Relaxed surfaces of SnO2 (P42/mnm)

Miller indices refer to the conventional cell with roughly a = 4.7 Å, c = 3.2 Å. A slab's termination, or an adsorbate's site, needn't be the most stable one. Unless it was free, the lattice is the bulk crystal's, which may come from another functional.

A (301) slab (32 O and 16 Sn atoms), relaxed in r2SCAN+rVV10:
48
Lattice="4.7447 0 0 0 10.7045 0 0 0 24.4387" pbc="T T F"
O 0.704 4.574 7.045
O 1.668 9.927 7.045
O 3.618 1.312 7.104
O 3.499 6.664 7.104
Sn 4.621 2.88 7.528
Sn 2.497 8.232 7.528
Sn 2.431 0.415 8.531
Sn 4.686 5.768 8.531
O 1.357 2.176 8.656
O 1.016 7.528 8.656
O 3.61 4.02 8.823
O 3.507 9.372 8.823
O 1.324 5.071 9.977
O 1.048 10.423 9.977
O 3.382 1.461 10.093
O 3.735 6.813 10.093
Sn 2.317 3.251 10.161
Sn 0.055 8.603 10.161
Sn 0.033 0.758 11.449
Sn 2.339 6.11 11.449
O 0.952 2.593 11.483
O 1.42 7.945 11.483
O 3.289 4.297 11.635
O 3.828 9.649 11.635
O 1.456 0.098 12.803
O 0.917 5.451 12.803
O 3.793 1.802 12.956
Sn 4.712 3.637 12.989
O 3.324 7.154 12.956
Sn 2.405 8.99 12.989
Sn 2.428 1.144 14.278
O 1.363 2.934 14.346
Sn 4.689 6.496 14.278
O 1.01 8.286 14.346
O 3.696 4.677 14.462
O 3.421 10.029 14.462
O 1.135 0.375 15.616
O 1.238 5.728 15.616
O 3.388 2.22 15.783
O 3.729 7.572 15.783
Sn 2.314 3.98 15.908
Sn 0.058 9.332 15.908
Sn 0.124 1.515 16.911
Sn 2.248 6.867 16.911
O 1.127 3.084 17.334
O 1.246 8.436 17.334
O 3.076 5.173 17.393
O 4.041 10.525 17.393

A (110) slab (20 O and 10 Sn atoms), relaxed in r2SCAN+rVV10:
30
Lattice="3.1985 0 0 0 6.71 0 0 0 30.3069" pbc="T T F"
O 0 0 7.087
Sn 1.599 0 8.253
O 1.599 2.109 8.292
O 1.599 4.601 8.292
Sn 0 3.355 8.547
O 0 0 9.706
O 0 3.355 10.531
Sn 0 0 11.744
O 1.599 1.317 11.799
O 1.599 5.393 11.799
Sn 1.599 3.355 11.855
O 0 3.355 13.12
O 0 0 13.833
Sn 1.599 0 15.153
O 1.599 2.056 15.153
Sn 0 3.355 15.153
O 1.599 4.654 15.153
O 0 0 16.474
O 0 3.355 17.187
O 1.599 1.317 18.507
Sn 1.599 3.355 18.452
O 1.599 5.393 18.507
Sn 0 0 18.563
O 0 3.355 19.776
O 0 0 20.601
Sn 0 3.355 21.76
O 1.599 2.109 22.015
O 1.599 4.601 22.015
Sn 1.599 0 22.054
O 0 0 23.22

A (101) slab (20 O and 10 Sn atoms), relaxed in r2SCAN+rVV10:
30
Lattice="4.7447 0 0 0 5.7221 0 0 0 26.5104" pbc="T T F"
O 3.87 0.089 7.122
O 3.247 2.95 7.122
Sn 4.566 1.715 7.989
Sn 2.551 4.577 7.989
O 1.47 0.568 8.681
O 0.902 3.43 8.681
O 3.839 1.897 9.871
O 3.278 4.758 9.871
Sn 2.338 0.719 10.594
Sn 0.034 3.58 10.594
O 1.473 2.394 11.398
O 0.9 5.255 11.398
O 3.254 0.818 12.459
O 3.863 3.679 12.459
Sn 2.372 2.503 13.255
Sn 0 5.364 13.255
O 0.882 1.326 14.051
O 1.49 4.187 14.051
O 3.272 2.611 15.112
O 3.845 5.472 15.112
Sn 4.71 1.425 15.916
Sn 2.407 4.286 15.916
O 1.466 0.247 16.639
O 0.906 3.108 16.639
O 3.843 1.576 17.829
O 3.274 4.437 17.829
Sn 2.194 0.429 18.522
Sn 0.179 3.29 18.522
O 1.497 2.055 19.388
O 0.875 4.916 19.388

A (100) slab (12 O and 6 Sn atoms), relaxed in r2SCAN+rVV10:
18
Lattice="3.1985 0 0 0 4.7447 0 0 0 27.9851" pbc="T T F"
O 0 3.084 6.998
Sn 1.599 2.473 8.028
O 0 1.362 8.883
O 1.599 3.81 9.546
Sn 0 0.038 10.43
O 1.599 0.975 11.337
O 0 3.344 11.895
Sn 1.599 2.412 12.805
O 0 1.482 13.718
O 1.599 3.854 14.267
Sn 0 0.04 15.18
O 1.599 0.972 16.09
O 0 3.347 16.648
Sn 1.599 2.41 17.555
O 0 1.437 18.439
O 1.599 3.735 19.102
Sn 0 0.101 19.957
O 1.599 0.711 20.987

A (211) slab (24 O and 12 Sn atoms), relaxed in r2SCAN+rVV10:
36
Lattice="5.7221 0 0 2.1464 7.1167 0 0 0 24.2022" pbc="T T F"
O 2.159 2.182 6.939
O 5.16 1.472 7.601
O 4.746 6.351 7.749
Sn 1.167 0.534 7.768
Sn 2.07 3.846 7.884
O 1.954 5.845 7.962
O 6.072 3.977 8.878
O 3.36 3.587 9.342
Sn 5.996 5.991 9.297
Sn 4.983 2.311 9.419
O 1.024 1.238 9.673
O 3.809 0.778 10.034
O 4.439 5.916 10.697
O 7.291 5.56 10.98
Sn 2.163 0.775 11.28
O 4.871 3.112 11.328
Sn 3.248 4.369 11.29
O 2.044 2.787 11.778
O 0.46 0.77 12.424
O 3.356 0.445 12.874
Sn 6.064 2.782 12.922
Sn 7.125 6.305 12.912
O 3.082 5.114 13.223
O 5.934 4.758 13.506
O 4.418 2.779 14.168
O 1.481 2.319 14.529
Sn 3.244 1.246 14.783
Sn 4.378 4.683 14.905
O 7.014 7.087 14.86
O 4.301 6.697 15.324
O 2.697 4.829 16.24
Sn 2.582 6.827 16.318
Sn 1.338 3.023 16.434
O 5.627 4.323 16.453
O 3.067 2.085 16.601
O 6.068 1.375 17.264

A (320) slab (32 O and 16 Sn atoms), relaxed in r2SCAN+rVV10 with the first 21 atoms held:
48
Lattice="3.1985 0 0 0 17.1073 0 0 0 26.0478" pbc="T T F"
O 0 5.666 11.012
Sn 1.599 12.501 11.05
O 0 2.23 11.088
O 1.599 14.513 11.452
Sn 0 15.791 11.708
O 1.599 17.069 11.964
O 0 12.246 12.328
Sn 1.599 1.974 12.366
O 0 8.809 12.404
O 1.599 3.986 12.768
Sn 0 5.264 13.024
O 1.599 6.542 13.28
O 0 1.718 13.644
Sn 1.599 8.554 13.682
O 0 15.389 13.72
O 1.599 10.565 14.084
Sn 0 11.844 14.34
O 1.599 13.122 14.595
O 0 4.861 15.036
O 0 8.298 14.96
Sn 1.599 15.133 14.998
O 0 16.149 7.159
Sn 1.599 16.349 8.332
O 0 6.034 8.425
O 1.599 1.335 8.525
Sn 0 2.538 9.118
O 1.599 3.779 9.153
Sn 1.599 5.912 9.594
O 0 16.29 9.711
O 0 12.72 9.84
O 1.599 7.99 9.937
Sn 0 9.183 10.45
O 1.599 10.428 10.507
O 1.599 0.061 15.504
Sn 0 1.357 15.61
O 1.599 2.507 16.083
O 0 11.446 16.341
O 0 14.994 16.269
Sn 1.599 4.639 16.471
O 1.599 6.7 16.897
Sn 0 8.003 16.938
O 1.599 9.158 17.397
O 0 4.353 17.601
Sn 1.599 11.298 17.788
O 1.599 13.35 18.137
Sn 0 14.694 18.29
O 1.599 15.83 18.744
O 0 10.996 18.921

A (210) slab (20 O and 10 Sn atoms), relaxed in r2SCAN+rVV10 with the first 12 atoms held:
30
Lattice="3.1985 0 0 0 10.6095 0 0 0 25.4772" pbc="T T F"
Sn 1.599 1.061 10.735
O 1.599 3.007 11.384
O 0 7.839 11.62
Sn 0 4.244 11.796
O 0 0.649 11.972
O 1.599 5.48 12.208
Sn 1.599 7.427 12.857
O 1.599 9.373 13.506
O 0 3.595 13.742
Sn 0 0 13.918
O 0 7.014 14.093
O 1.599 1.237 14.33
O 1.599 0.894 6.921
O 0 5.717 7.377
Sn 0 1.947 7.531
O 1.599 3.269 7.858
Sn 1.599 5.254 8.453
O 1.599 7.366 9.084
O 0 1.389 9.495
Sn 0 8.426 9.705
O 0 4.941 9.874
O 1.599 9.722 9.982
Sn 1.599 3.139 15.082
O 1.599 5.191 15.834
O 0 9.891 15.848
Sn 0 6.416 15.992
O 0 2.824 16.241
O 1.599 7.551 16.722
Sn 1.599 9.583 17.198
O 0 9.623 18.389

A (311) slab (32 O and 16 Sn atoms), relaxed in r2SCAN+rVV10 with the first 18 atoms held:
48
Lattice="5.7221 0 0 0.3585 9.2638 0 0 0 24.9956" pbc="T T F"
Sn 3.22 5.619 10.687
O 4.878 4.45 11.064
O 2.276 0.072 11.215
Sn 2.146 2.126 11.367
O 2.017 4.179 11.518
O 5.496 9.065 11.67
Sn 1.432 7.896 12.046
O 3.09 6.728 12.422
O 0.488 2.35 12.574
Sn 0.359 4.403 12.725
O 5.951 6.457 12.876
O 3.349 2.079 13.028
Sn 5.007 0.911 13.404
O 1.302 9.006 13.78
O 4.422 4.628 13.932
Sn 4.293 6.681 14.083
O 4.163 8.735 14.235
O 1.561 4.357 14.386
O 2.165 2.655 6.885
O 1.725 6.389 7.142
Sn 1.887 4.444 7.496
O 5.196 2.243 7.629
Sn 1.143 1.228 8.019
O 2.936 9.213 8.302
O 0.226 4.861 8.532
O 5.883 8.889 8.6
Sn 0.472 6.909 8.659
O 3.249 4.493 8.961
Sn 4.924 3.283 9.319
O 0.988 2.297 9.743
O 4.423 7.05 9.735
Sn 4.21 9.107 9.875
O 3.801 1.874 10.189
O 1.609 6.811 10.289
Sn 3.23 3.264 14.766
O 4.863 2.01 15.136
O 2.647 6.882 15.35
Sn 2.574 8.908 15.508
O 2.152 1.688 15.553
O 5.566 6.581 15.64
Sn 1.48 5.375 16.317
Sn 0.504 2.145 16.537
O 3.096 4.234 16.513
O 0.589 0.128 16.831
Sn 5.42 7.808 17.2
O 3.78 8.799 17.197
O 0.338 3.888 17.257
O 1.065 6.633 17.918
